Relaxed structures from a DFT study of these cases:
- a 2-atom Sn cluster on α-cristobalite SiO2(101) with 4.9 single silanols per nm²
- a single Sn adatom on α-cristobalite SiO2(101) with 4.9 single silanols per nm²
- a 3-atom Sn cluster on α-cristobalite SiO2(101) with 4.9 single silanols per nm²
- a 4-atom Sn cluster on α-cristobalite SiO2(101) with 4.9 single silanols per nm²
- a 5-atom Sn cluster on α-cristobalite SiO2(101) with 4.9 single silanols per nm²
- a 6-atom Sn cluster on α-cristobalite SiO2(101) with 4.9 single silanols per nm²

They can include metastable forms and reference structures, such as a clean host or a free molecule. Learned potentials proposed many of the starting structures, and made any amorphous part.

A slab (H16O64Si32Sn2, net moment 2 μB), relaxed in rev-vdW-DF2 with the first 40 atoms held:
114
Lattice="12.8567 0 0 -2.0524 12.6918 0 0 0 26.8" pbc="T T F"
H 7.08 2.814 2
H 3.353 5.987 2
H -0.375 9.16 2
H 8.755 12.333 2
H 1.73 0.184 2.474
H 10.859 3.357 2.474
H 7.132 6.53 2.474
H 3.405 9.703 2.474
O 5.86 1.102 3.332
O 2.133 4.275 3.332
O 11.262 7.448 3.332
O 7.535 10.621 3.332
Si 6.589 2.542 3.355
Si 2.862 5.715 3.355
Si -0.866 8.888 3.355
Si 8.264 12.061 3.355
Si 2.254 0.294 3.843
O 9.267 0.518 3.774
Si 11.383 3.467 3.843
O 5.539 3.691 3.774
Si 7.656 6.64 3.843
O 1.812 6.864 3.774
Si 3.929 9.813 3.843
O 10.941 10.037 3.774
O 0 2.816 3.898
O 9.129 5.989 3.898
O 5.402 9.162 3.898
O 1.675 12.335 3.898
Si 5.232 0.017 4.345
O 2.383 1.84 4.29
Si 1.505 3.19 4.345
O 11.512 5.013 4.29
Si 10.634 6.363 4.345
O 7.785 8.186 4.29
Si 6.907 9.536 4.345
O 4.058 11.359 4.29
O 7.806 2.578 4.414
O 4.078 5.75 4.414
O 0.351 8.923 4.414
O 9.48 12.096 4.414
Si 9.102 1.717 4.868
O 10.418 2.669 4.893
Si 5.38 4.888 4.87
O 6.687 5.852 4.891
Si 1.647 8.06 4.871
O 2.962 9.015 4.892
Si 10.782 11.236 4.873
O -0.765 12.195 4.892
O 5.251 0.667 5.833
O 1.555 3.811 5.846
O 10.685 7.019 5.829
O 6.921 10.154 5.854
O 8.852 1.148 6.37
O 5.194 4.303 6.374
O 1.406 7.47 6.367
O 10.588 10.667 6.385
O 9.294 5.265 7.218
Si 4.626 0.391 7.304
O 0.16 2.112 7.316
Si 0.932 3.545 7.319
Si 10.04 6.711 7.279
O 5.487 8.503 7.345
Si 6.297 9.914 7.333
O 1.855 11.62 7.29
O -0.124 4.737 7.646
O 8.966 7.879 7.641
O 3.561 1.561 7.677
O 5.293 11.13 7.706
Si 9.434 1.311 7.882
Si 5.72 4.489 7.907
Si 1.956 7.623 7.894
Si -1.733 10.833 7.919
O 10.898 0.618 7.969
O 3.424 6.936 8.016
O 7.205 3.861 8.101
O -0.251 10.203 8.098
O 9.611 2.87 8.315
O 5.851 6.057 8.325
O 2.135 9.183 8.312
O 5.817 0.464 8.408
Si 12.403 1.066 8.399
Si 8.752 4.249 8.381
O 11.199 6.757 8.417
Si 4.935 7.398 8.402
O 7.495 9.91 8.441
Si 1.296 10.573 8.416
O -1.628 12.387 8.385
O 2.091 3.583 8.457
Si 3.415 2.702 8.844
Si -0.354 5.86 8.804
Si 8.813 9.027 8.783
Si 5.063 12.286 8.836
O 8.434 0.549 8.916
O 4.691 3.71 8.885
O 0.936 6.85 8.902
O 10.1 10.006 8.88
O 8.929 4.991 9.84
O 12.465 1.817 9.855
O 5.052 8.091 9.883
O 1.433 11.239 9.905
H 9.834 4.958 10.212
O -0.737 5.136 10.224
H 8.562 7.301 10.23
O 8.611 8.279 10.249
O 3.291 2.048 10.325
H 2.334 11.293 10.277
O 4.675 11.666 10.298
H 2.91 1.157 10.396
H -0.376 4.241 10.367
H 12.042 1.32 10.593
H 4.871 7.537 10.659
H 5.373 11.189 10.792
Sn 8.347 11.995 11.704
Sn 7.405 9.403 12.26

A slab (H16O64Si32Sn2, net moment 2 μB), relaxed in PBEsol with the first 40 atoms held:
114
Lattice="12.8567 0 0 -2.0524 12.6918 0 0 0 26.8" pbc="T T F"
H 7.08 2.814 2
H 3.353 5.987 2
H -0.375 9.16 2
H 8.755 12.333 2
H 1.73 0.184 2.474
H 10.859 3.357 2.474
H 7.132 6.53 2.474
H 3.405 9.703 2.474
O 5.86 1.102 3.332
O 2.133 4.275 3.332
O 11.262 7.448 3.332
O 7.535 10.621 3.332
Si 6.589 2.542 3.355
Si 2.862 5.715 3.355
Si -0.866 8.888 3.355
Si 8.264 12.061 3.355
Si 2.254 0.294 3.843
O 9.267 0.518 3.774
Si 11.383 3.467 3.843
O 5.539 3.691 3.774
Si 7.656 6.64 3.843
O 1.812 6.864 3.774
Si 3.929 9.813 3.843
O 10.941 10.037 3.774
O 0 2.816 3.898
O 9.129 5.989 3.898
O 5.402 9.162 3.898
O 1.675 12.335 3.898
Si 5.232 0.017 4.345
O 2.383 1.84 4.29
Si 1.505 3.19 4.345
O 11.512 5.013 4.29
Si 10.634 6.363 4.345
O 7.785 8.186 4.29
Si 6.907 9.536 4.345
O 4.058 11.359 4.29
O 7.806 2.578 4.414
O 4.078 5.75 4.414
O 0.351 8.923 4.414
O 9.48 12.096 4.414
Si 9.113 1.722 4.859
O 10.415 2.682 4.879
Si 5.38 4.89 4.87
O 6.684 5.851 4.879
Si 1.651 8.063 4.87
O 2.96 9.019 4.881
Si 10.778 11.236 4.867
O -0.768 12.189 4.881
O 1.538 3.84 5.828
O 10.669 7.019 5.823
O 6.897 10.156 5.847
O 5.267 0.616 5.854
O 8.954 1.16 6.372
O 5.203 4.315 6.38
O 1.449 7.5 6.381
O 10.531 10.684 6.372
O 9.142 5.386 7.217
Si 4.59 0.384 7.307
O 0.123 2.137 7.25
Si 0.875 3.578 7.277
Si 9.971 6.784 7.259
Si 6.254 9.955 7.319
O 1.711 11.68 7.306
O 5.43 8.554 7.354
O 3.593 1.628 7.606
O -0.176 4.769 7.604
O 8.965 8.011 7.578
O 5.269 11.199 7.662
Si 9.442 1.432 7.901
Si 5.664 4.53 7.93
Si 1.896 7.694 7.936
Si 11.041 10.859 7.909
O -0.353 10.195 8.071
O 10.895 0.796 8.215
O 7.143 3.933 8.216
O 3.369 7.069 8.194
O 9.566 3.004 8.255
O 5.768 6.104 8.302
O -1.659 12.418 8.328
Si 12.461 1.137 8.434
O 2.041 3.634 8.406
Si 8.691 4.361 8.404
O 11.123 6.777 8.402
O 2.021 9.253 8.356
O 7.428 9.985 8.438
Si 1.165 10.632 8.434
O 5.731 0.405 8.471
Si 4.91 7.469 8.452
Si 3.344 2.734 8.772
Si -0.426 5.884 8.763
Si 8.734 9.082 8.781
Si 5.074 12.344 8.799
O 8.361 0.696 8.86
O 4.622 3.73 8.89
O 0.848 6.883 8.88
O 10.008 10.084 8.898
O -0.121 1.853 9.881
O 8.97 5.067 9.855
O 1.305 11.342 9.894
O 5.092 8.078 9.97
H 9.91 5.034 10.144
H 0.819 1.833 10.17
O 2.942 1.983 10.172
O -0.829 5.139 10.167
O 8.363 8.306 10.17
H 3.296 1.081 10.306
H -0.481 4.236 10.297
H 8.681 7.387 10.265
H 6.016 8.175 10.29
O 4.947 11.69 10.308
H 1.848 10.823 10.558
H 5.757 11.681 10.859
Sn 3.852 9.819 11.753
Sn 6.073 9.83 13.427

A slab (H16O64Si32Sn2, net moment 2 μB), relaxed in rev-vdW-DF2 with the first 40 atoms held:
114
Lattice="12.8567 0 0 -2.0524 12.6918 0 0 0 26.8" pbc="T T F"
H 7.08 2.814 2
H 3.353 5.987 2
H -0.375 9.16 2
H 8.755 12.333 2
H 1.73 0.184 2.474
H 10.859 3.357 2.474
H 7.132 6.53 2.474
H 3.405 9.703 2.474
O 5.86 1.102 3.332
O 2.133 4.275 3.332
O 11.262 7.448 3.332
O 7.535 10.621 3.332
Si 6.589 2.542 3.355
Si 2.862 5.715 3.355
Si -0.866 8.888 3.355
Si 8.264 12.061 3.355
Si 2.254 0.294 3.843
O 9.267 0.518 3.774
Si 11.383 3.467 3.843
O 5.539 3.691 3.774
Si 7.656 6.64 3.843
O 1.812 6.864 3.774
Si 3.929 9.813 3.843
O 10.941 10.037 3.774
O 0 2.816 3.898
O 9.129 5.989 3.898
O 5.402 9.162 3.898
O 1.675 12.335 3.898
Si 5.232 0.017 4.345
O 2.383 1.84 4.29
Si 1.505 3.19 4.345
O 11.512 5.013 4.29
Si 10.634 6.363 4.345
O 7.785 8.186 4.29
Si 6.907 9.536 4.345
O 4.058 11.359 4.29
O 7.806 2.578 4.414
O 4.078 5.75 4.414
O 0.351 8.923 4.414
O 9.48 12.096 4.414
Si 9.11 1.718 4.865
O 10.416 2.68 4.89
Si 5.379 4.887 4.873
O 6.686 5.85 4.89
Si 1.65 8.061 4.873
O 2.961 9.02 4.892
Si 10.777 11.233 4.87
O -0.767 12.19 4.891
O 1.535 3.842 5.833
O 10.664 7.023 5.828
O 6.904 10.176 5.843
O 5.268 0.633 5.852
O 8.934 1.132 6.369
O 5.187 4.289 6.375
O 1.444 7.478 6.379
O 10.527 10.653 6.367
O 9.183 5.357 7.238
Si 4.593 0.392 7.307
O 0.132 2.132 7.267
Si 0.878 3.58 7.289
Si 9.981 6.777 7.274
O 5.47 8.529 7.331
Si 6.258 9.956 7.314
O 1.729 11.674 7.294
O 3.577 1.622 7.62
O -0.177 4.769 7.629
O 8.953 7.986 7.611
O 5.242 11.176 7.668
Si 9.458 1.376 7.893
Si 5.692 4.494 7.914
Si 1.936 7.668 7.923
Si 11.073 10.823 7.895
O -0.32 10.141 8.027
O 3.41 7.021 8.143
O 10.915 0.713 8.152
O 9.612 2.951 8.249
O 7.169 3.862 8.15
O 5.832 6.073 8.274
O 2.084 9.235 8.329
O -1.601 12.389 8.295
Si 12.472 1.086 8.415
O 2.045 3.636 8.426
Si 8.713 4.298 8.392
O 11.141 6.791 8.417
Si 4.952 7.429 8.421
O 7.438 10.001 8.434
Si 1.196 10.598 8.403
O 5.737 0.416 8.472
Si 3.354 2.737 8.79
Si -0.406 5.899 8.785
Si 8.738 9.091 8.793
Si 5.065 12.324 8.815
O 8.383 0.649 8.87
O 4.646 3.723 8.896
O 0.887 6.882 8.89
O 10.038 10.064 8.9
O -0.171 1.764 9.894
O 8.927 4.976 9.871
O 5.111 8.033 9.945
O 1.313 11.304 9.873
H 0.745 1.724 10.237
O 2.976 2 10.207
H 9.843 4.936 10.214
O -0.796 5.183 10.21
O 8.35 8.356 10.207
H 6.027 8.115 10.286
O 4.908 11.671 10.319
H 3.38 1.13 10.378
H -0.378 4.327 10.412
H 8.74 7.483 10.388
H 1.765 10.766 10.57
H 5.717 11.639 10.863
Sn 3.784 9.615 11.904
Sn 6.079 9.58 13.515

A slab (H16O64Si32Sn3), relaxed in r2SCAN+rVV10 with the first 40 atoms held:
115
Lattice="12.8567 0 0 -2.0524 12.6918 0 0 0 26.8" pbc="T T F"
H 7.08 2.814 2
H 3.353 5.987 2
H -0.375 9.16 2
H 8.755 12.333 2
H 1.73 0.184 2.474
H 10.859 3.357 2.474
H 7.132 6.53 2.474
H 3.405 9.703 2.474
O 5.86 1.102 3.332
O 2.133 4.275 3.332
O 11.262 7.448 3.332
O 7.535 10.621 3.332
Si 6.589 2.542 3.355
Si 2.862 5.715 3.355
Si -0.866 8.888 3.355
Si 8.264 12.061 3.355
Si 2.254 0.294 3.843
O 9.267 0.518 3.774
Si 11.383 3.467 3.843
O 5.539 3.691 3.774
Si 7.656 6.64 3.843
O 1.812 6.864 3.774
Si 3.929 9.813 3.843
O 10.941 10.037 3.774
O 0 2.816 3.898
O 9.129 5.989 3.898
O 5.402 9.162 3.898
O 1.675 12.335 3.898
Si 5.232 0.017 4.345
O 2.383 1.84 4.29
Si 1.505 3.19 4.345
O 11.512 5.013 4.29
Si 10.634 6.363 4.345
O 7.785 8.186 4.29
Si 6.907 9.536 4.345
O 4.058 11.359 4.29
O 7.806 2.578 4.414
O 4.078 5.75 4.414
O 0.351 8.923 4.414
O 9.48 12.096 4.414
Si 9.101 1.718 4.85
O 10.409 2.668 4.866
Si 5.38 4.894 4.851
O 6.681 5.849 4.865
Si 1.646 8.065 4.851
O 2.955 9.014 4.866
Si 10.781 11.238 4.851
O -0.775 12.197 4.864
O 5.272 0.666 5.821
O 1.52 3.8 5.843
O 10.656 7.019 5.815
O 6.952 10.15 5.836
O 8.868 1.14 6.339
O 1.412 7.502 6.347
O 10.605 10.657 6.346
O 5.203 4.323 6.352
O 9.315 5.288 7.245
O 1.836 11.623 7.206
Si 4.64 0.363 7.267
O 0.108 2.169 7.341
Si 0.909 3.574 7.32
Si 10.037 6.739 7.274
O 5.542 8.484 7.296
Si 6.336 9.894 7.302
O 3.586 1.531 7.645
O 8.983 7.903 7.649
O 5.311 11.097 7.637
O -0.083 4.786 7.689
Si 9.411 1.305 7.854
Si 5.73 4.505 7.873
Si 1.971 7.669 7.856
Si -1.743 10.846 7.872
O 10.876 0.637 7.978
O 3.436 7.003 7.956
O 7.21 3.904 8.065
O -0.259 10.243 8.074
O 9.57 2.859 8.264
O 5.807 6.056 8.313
O 2.121 9.224 8.274
Si 1.285 10.604 8.347
O -1.64 12.407 8.278
O 5.805 0.393 8.386
Si 12.386 1.063 8.365
O 2.115 3.569 8.406
Si 8.756 4.252 8.365
O 11.227 6.794 8.359
Si 4.945 7.421 8.356
O 7.501 9.906 8.42
Si 3.433 2.702 8.747
O 8.392 0.533 8.848
O 4.714 3.672 8.817
Si -0.334 5.942 8.8
Si 8.826 9.044 8.797
O 10.086 10.058 8.828
Si 5.069 12.226 8.77
O 0.97 6.902 8.87
O 12.494 1.731 9.846
O 8.916 4.924 9.837
O 5.046 8.143 9.813
O 1.47 11.327 9.8
H 3.225 1.04 10.229
O 3.25 2.007 10.225
H 9.811 4.961 10.203
O -0.742 5.324 10.24
H 2.36 11.284 10.176
O 4.717 11.526 10.195
H 8.43 7.465 10.323
O 8.701 8.386 10.266
H 5.131 10.675 10.378
H 12.227 1.199 10.599
H 4.763 7.594 10.557
H -0.066 4.909 10.799
Sn 3.093 5.418 11.656
Sn 1.785 2.553 12.408
Sn 1.202 4.993 13.518

A slab (H16O64Si32Sn3), relaxed in r2SCAN+rVV10 with the first 40 atoms held:
115
Lattice="12.8567 0 0 -2.0524 12.6918 0 0 0 26.8" pbc="T T F"
H 7.08 2.814 2
H 3.353 5.987 2
H -0.375 9.16 2
H 8.755 12.333 2
H 1.73 0.184 2.474
H 10.859 3.357 2.474
H 7.132 6.53 2.474
H 3.405 9.703 2.474
O 5.86 1.102 3.332
O 2.133 4.275 3.332
O 11.262 7.448 3.332
O 7.535 10.621 3.332
Si 6.589 2.542 3.355
Si 2.862 5.715 3.355
Si -0.866 8.888 3.355
Si 8.264 12.061 3.355
Si 2.254 0.294 3.843
O 9.267 0.518 3.774
Si 11.383 3.467 3.843
O 5.539 3.691 3.774
Si 7.656 6.64 3.843
O 1.812 6.864 3.774
Si 3.929 9.813 3.843
O 10.941 10.037 3.774
O 0 2.816 3.898
O 9.129 5.989 3.898
O 5.402 9.162 3.898
O 1.675 12.335 3.898
Si 5.232 0.017 4.345
O 2.383 1.84 4.29
Si 1.505 3.19 4.345
O 11.512 5.013 4.29
Si 10.634 6.363 4.345
O 7.785 8.186 4.29
Si 6.907 9.536 4.345
O 4.058 11.359 4.29
O 7.806 2.578 4.414
O 4.078 5.75 4.414
O 0.351 8.923 4.414
O 9.48 12.096 4.414
Si 9.106 1.718 4.85
Si 5.378 4.893 4.842
O 10.405 2.678 4.865
O 6.68 5.849 4.866
Si 1.649 8.063 4.852
O 2.953 9.018 4.865
Si 10.781 11.238 4.852
O -0.774 12.195 4.864
O 5.234 0.658 5.83
O 1.538 3.84 5.82
O 10.639 7.01 5.824
O 6.933 10.167 5.83
O 8.924 1.13 6.344
O 5.196 4.285 6.326
O 1.45 7.469 6.341
O 10.596 10.662 6.348
O 0.078 2.189 7.234
Si 4.614 0.44 7.305
Si 0.874 3.598 7.266
O 9.218 5.41 7.333
Si 10.013 6.824 7.295
O 5.459 8.594 7.33
Si 6.296 9.978 7.297
O 1.813 11.699 7.329
O -0.14 4.808 7.604
O 9.01 8.037 7.637
O 5.311 11.216 7.615
O 3.599 1.646 7.667
Si 5.703 4.534 7.837
Si 9.445 1.361 7.859
Si 1.971 7.67 7.862
Si -1.731 10.885 7.865
O 3.441 7.023 8.048
O 10.907 0.73 8.093
O 7.162 3.889 8.091
O -0.271 10.236 8.065
O 9.572 2.94 8.187
O 5.853 6.108 8.159
O 2.114 9.235 8.223
O -1.591 12.457 8.212
O 5.806 0.498 8.399
Si 12.452 1.117 8.354
O 2.029 3.6 8.396
Si 8.7 4.282 8.362
O 11.207 6.832 8.382
Si 4.969 7.447 8.355
O 7.464 9.991 8.412
Si 1.265 10.602 8.397
Si 3.38 2.802 8.785
O 4.644 3.818 8.824
Si -0.356 5.935 8.751
O 0.942 6.896 8.844
Si 8.808 9.164 8.795
Si 5.068 12.33 8.766
O 8.398 0.634 8.857
O 10.077 10.157 8.85
O -0.208 1.778 9.83
O 8.835 4.819 9.909
O 5.216 8.037 9.856
O 1.386 11.171 9.906
H 9.714 5.121 10.182
O -0.744 5.226 10.163
O 4.735 11.632 10.195
H 0.636 1.616 10.268
O 3.113 2.192 10.261
O 8.657 8.503 10.264
H 2.268 11.322 10.262
H -0.358 4.365 10.356
H 7.821 8.066 10.454
H 5.244 10.858 10.455
H 5.224 7.373 10.562
H 3.848 2.173 10.888
Sn 6.123 4.801 11.735
Sn 8.562 2.562 11.77
Sn 6.13 2.426 12.959

A slab (H16O64Si32Sn3), relaxed in r2SCAN+rVV10 with the first 40 atoms held:
115
Lattice="12.8567 0 0 -2.0524 12.6918 0 0 0 26.8" pbc="T T F"
H 7.08 2.814 2
H 3.353 5.987 2
H -0.375 9.16 2
H 8.755 12.333 2
H 1.73 0.184 2.474
H 10.859 3.357 2.474
H 7.132 6.53 2.474
H 3.405 9.703 2.474
O 5.86 1.102 3.332
O 2.133 4.275 3.332
O 11.262 7.448 3.332
O 7.535 10.621 3.332
Si 6.589 2.542 3.355
Si 2.862 5.715 3.355
Si -0.866 8.888 3.355
Si 8.264 12.061 3.355
Si 2.254 0.294 3.843
O 9.267 0.518 3.774
Si 11.383 3.467 3.843
O 5.539 3.691 3.774
Si 7.656 6.64 3.843
O 1.812 6.864 3.774
Si 3.929 9.813 3.843
O 10.941 10.037 3.774
O 0 2.816 3.898
O 9.129 5.989 3.898
O 5.402 9.162 3.898
O 1.675 12.335 3.898
Si 5.232 0.017 4.345
O 2.383 1.84 4.29
Si 1.505 3.19 4.345
O 11.512 5.013 4.29
Si 10.634 6.363 4.345
O 7.785 8.186 4.29
Si 6.907 9.536 4.345
O 4.058 11.359 4.29
O 7.806 2.578 4.414
O 4.078 5.75 4.414
O 0.351 8.923 4.414
O 9.48 12.096 4.414
Si 9.106 1.717 4.85
Si 5.379 4.894 4.845
Si 10.781 11.239 4.848
O 10.405 2.677 4.866
O 6.681 5.849 4.866
Si 1.647 8.063 4.851
O 2.953 9.017 4.865
O -0.774 12.196 4.864
O 5.233 0.656 5.831
O 1.536 3.841 5.82
O 10.639 7.003 5.828
O 6.943 10.163 5.832
O 8.923 1.117 6.339
O 5.205 4.299 6.335
O 1.429 7.471 6.337
O 10.601 10.659 6.342
O 0.066 2.196 7.23
Si 4.615 0.437 7.307
Si 0.871 3.598 7.265
O 9.221 5.403 7.342
Si 10.012 6.817 7.299
O 5.446 8.576 7.289
Si 6.288 9.956 7.289
O 1.805 11.701 7.329
O -0.141 4.811 7.606
O 9.016 8.035 7.644
O 5.305 11.197 7.606
O 3.605 1.646 7.671
Si 9.44 1.345 7.856
Si 5.701 4.548 7.852
Si 1.967 7.669 7.852
Si -1.727 10.893 7.855
O 3.433 7.015 8.011
O 10.906 0.72 8.092
O 7.16 3.903 8.115
O -0.274 10.235 8.076
O 9.565 2.925 8.173
O 5.847 6.118 8.191
O 2.112 9.233 8.215
O -1.583 12.465 8.197
Si 12.448 1.118 8.348
Si 4.952 7.456 8.348
O 5.809 0.483 8.4
O 2.023 3.594 8.397
Si 8.705 4.272 8.372
O 11.203 6.835 8.393
O 7.443 9.956 8.421
Si 1.266 10.6 8.397
Si -0.355 5.939 8.75
Si 3.379 2.802 8.788
O 4.638 3.823 8.828
O 0.941 6.9 8.845
Si 8.804 9.168 8.791
O 10.068 10.177 8.838
Si 5.067 12.305 8.763
O 8.396 0.611 8.852
O -0.208 1.77 9.827
O 5.124 8.092 9.832
O 8.881 4.786 9.92
O 1.392 11.163 9.908
H 9.786 5 10.19
O -0.748 5.234 10.167
O 4.742 11.59 10.186
H 0.646 1.626 10.25
O 3.108 2.192 10.263
O 8.59 8.512 10.257
H 2.276 11.312 10.261
H -0.328 4.396 10.385
H 5.179 10.755 10.383
H 5.474 7.5 10.513
H 9.366 8.406 10.81
H 3.842 2.172 10.892
Sn 6.208 4.775 11.708
Sn 8.574 2.452 11.793
Sn 6.132 2.398 12.943

A slab (H16O64Si32Sn3), relaxed in r2SCAN+rVV10 with the first 40 atoms held:
115
Lattice="12.8567 0 0 -2.0524 12.6918 0 0 0 26.8" pbc="T T F"
H 7.08 2.814 2
H 3.353 5.987 2
H -0.375 9.16 2
H 8.755 12.333 2
H 1.73 0.184 2.474
H 10.859 3.357 2.474
H 7.132 6.53 2.474
H 3.405 9.703 2.474
O 5.86 1.102 3.332
O 2.133 4.275 3.332
O 11.262 7.448 3.332
O 7.535 10.621 3.332
Si 6.589 2.542 3.355
Si 2.862 5.715 3.355
Si -0.866 8.888 3.355
Si 8.264 12.061 3.355
Si 2.254 0.294 3.843
O 9.267 0.518 3.774
Si 11.383 3.467 3.843
O 5.539 3.691 3.774
Si 7.656 6.64 3.843
O 1.812 6.864 3.774
Si 3.929 9.813 3.843
O 10.941 10.037 3.774
O 0 2.816 3.898
O 9.129 5.989 3.898
O 5.402 9.162 3.898
O 1.675 12.335 3.898
Si 5.232 0.017 4.345
O 2.383 1.84 4.29
Si 1.505 3.19 4.345
O 11.512 5.013 4.29
Si 10.634 6.363 4.345
O 7.785 8.186 4.29
Si 6.907 9.536 4.345
O 4.058 11.359 4.29
O 7.806 2.578 4.414
O 4.078 5.75 4.414
O 0.351 8.923 4.414
O 9.48 12.096 4.414
Si 9.107 1.721 4.852
O 10.409 2.675 4.865
Si 5.379 4.894 4.853
O 6.681 5.849 4.864
Si 1.65 8.064 4.853
O 2.952 9.021 4.864
Si 10.778 11.236 4.854
O -0.775 12.191 4.866
O 5.223 0.644 5.837
O 1.52 3.825 5.827
O 10.658 7.013 5.82
O 6.94 10.187 5.817
O 1.464 7.475 6.346
O 10.567 10.658 6.348
O 8.919 1.155 6.355
O 5.203 4.333 6.359
O 9.209 5.337 7.222
O 5.447 8.531 7.2
Si 6.248 9.938 7.246
Si 4.563 0.432 7.295
O 0.062 2.165 7.257
Si 0.846 3.584 7.269
Si 9.982 6.763 7.257
O 1.703 11.722 7.305
O 3.59 1.671 7.648
O -0.172 4.797 7.595
O 8.952 7.962 7.587
O 5.229 11.149 7.564
Si 9.392 1.364 7.89
Si 5.675 4.569 7.891
Si 1.93 7.702 7.882
Si 11.042 10.854 7.885
O 3.405 7.102 8.144
O -0.35 10.224 8.11
O 10.858 0.752 8.15
O 7.14 3.952 8.162
O 2.043 9.273 8.229
O 9.501 2.927 8.281
O 5.8 6.138 8.252
O -1.687 12.419 8.261
O 5.745 0.424 8.406
Si 12.41 1.114 8.39
O 2.001 3.613 8.398
Si 8.692 4.319 8.381
O 11.141 6.791 8.385
Si 4.948 7.504 8.359
O 7.395 9.947 8.386
Si 1.183 10.632 8.398
Si -0.397 5.923 8.741
Si 8.715 9.078 8.741
Si 5.016 12.249 8.73
O 8.334 0.565 8.824
Si 3.348 2.806 8.786
O 4.612 3.815 8.845
O 0.878 6.914 8.829
O 9.982 10.076 8.833
O 8.941 5.043 9.824
O 5.182 8.224 9.807
O -0.222 1.782 9.859
O 1.321 11.225 9.897
H 6.087 8.178 10.147
O 8.355 8.341 10.149
H 0.658 1.679 10.246
O 3.023 2.166 10.238
H 9.849 4.991 10.159
O -0.758 5.209 10.161
H 4.971 10.566 10.216
H 2.206 11.379 10.244
O 4.755 11.506 10.157
H 8.705 7.455 10.285
H -0.341 4.366 10.361
H 3.768 1.902 10.798
Sn 6.341 1.954 11.927
Sn 9.044 0.724 12.045
Sn 8.537 3.265 12.989

A slab (H16O64Si32Sn3), relaxed in r2SCAN+rVV10 with the first 40 atoms held:
115
Lattice="12.8567 0 0 -2.0524 12.6918 0 0 0 26.8" pbc="T T F"
H 7.08 2.814 2
H 3.353 5.987 2
H -0.375 9.16 2
H 8.755 12.333 2
H 1.73 0.184 2.474
H 10.859 3.357 2.474
H 7.132 6.53 2.474
H 3.405 9.703 2.474
O 5.86 1.102 3.332
O 2.133 4.275 3.332
O 11.262 7.448 3.332
O 7.535 10.621 3.332
Si 6.589 2.542 3.355
Si 2.862 5.715 3.355
Si -0.866 8.888 3.355
Si 8.264 12.061 3.355
Si 2.254 0.294 3.843
O 9.267 0.518 3.774
Si 11.383 3.467 3.843
O 5.539 3.691 3.774
Si 7.656 6.64 3.843
O 1.812 6.864 3.774
Si 3.929 9.813 3.843
O 10.941 10.037 3.774
O 0 2.816 3.898
O 9.129 5.989 3.898
O 5.402 9.162 3.898
O 1.675 12.335 3.898
Si 5.232 0.017 4.345
O 2.383 1.84 4.29
Si 1.505 3.19 4.345
O 11.512 5.013 4.29
Si 10.634 6.363 4.345
O 7.785 8.186 4.29
Si 6.907 9.536 4.345
O 4.058 11.359 4.29
O 7.806 2.578 4.414
O 4.078 5.75 4.414
O 0.351 8.923 4.414
O 9.48 12.096 4.414
Si 9.105 1.721 4.845
Si 5.376 4.894 4.847
O 10.408 2.674 4.867
O 6.682 5.844 4.864
Si 1.653 8.065 4.851
O 2.953 9.024 4.862
Si 10.778 11.236 4.853
O -0.775 12.191 4.864
O 5.247 0.647 5.834
O 1.511 3.82 5.831
O 10.664 6.982 5.835
O 6.953 10.189 5.818
O 8.902 1.139 6.339
O 5.16 4.322 6.341
O 1.487 7.477 6.344
O 10.573 10.655 6.345
O 5.549 8.475 7.205
Si 4.6 0.414 7.294
O 0.098 2.166 7.299
Si 0.88 3.586 7.297
O 9.248 5.338 7.313
Si 10.046 6.748 7.304
Si 6.305 9.902 7.259
O 1.748 11.703 7.285
O 9.026 7.956 7.636
O 5.256 11.081 7.611
O 3.626 1.639 7.666
O -0.13 4.793 7.655
Si 9.421 1.333 7.854
Si 5.702 4.512 7.852
Si 1.998 7.702 7.866
Si 11.091 10.849 7.869
O 7.161 3.838 8.003
O 10.882 0.695 8.068
O 3.474 7.084 8.092
O -0.301 10.203 8.053
O 5.863 6.071 8.245
O 2.121 9.274 8.214
O -1.632 12.414 8.242
O 9.533 2.885 8.278
Si 5.02 7.445 8.348
O 5.788 0.389 8.401
Si 12.421 1.082 8.381
O 2.061 3.596 8.396
Si 8.679 4.257 8.368
O 11.214 6.769 8.416
O 7.459 9.941 8.39
Si 1.226 10.61 8.37
Si 5.055 12.219 8.736
O 8.381 0.533 8.817
Si 3.393 2.781 8.797
O 4.674 3.77 8.849
Si -0.301 5.936 8.801
O 0.959 6.945 8.834
Si 8.783 9.089 8.768
O 10.05 10.088 8.847
O 8.834 4.943 9.835
O 5.238 8.149 9.805
O 12.508 1.69 9.885
O 1.327 11.206 9.873
H 6.134 8.087 10.163
O 8.419 8.397 10.196
O 4.834 11.544 10.206
H 0.525 1.789 10.281
O 3.084 2.151 10.256
O -0.409 5.301 10.282
H 5.065 10.612 10.3
H 2.199 11.304 10.267
H 11.841 4.568 10.417
H 8.909 7.607 10.445
H 8.62 4.38 10.597
H 3.834 1.853 10.786
Sn 9.544 0.414 11.631
Sn 6.658 1.981 11.779
Sn 8.942 2.697 12.994
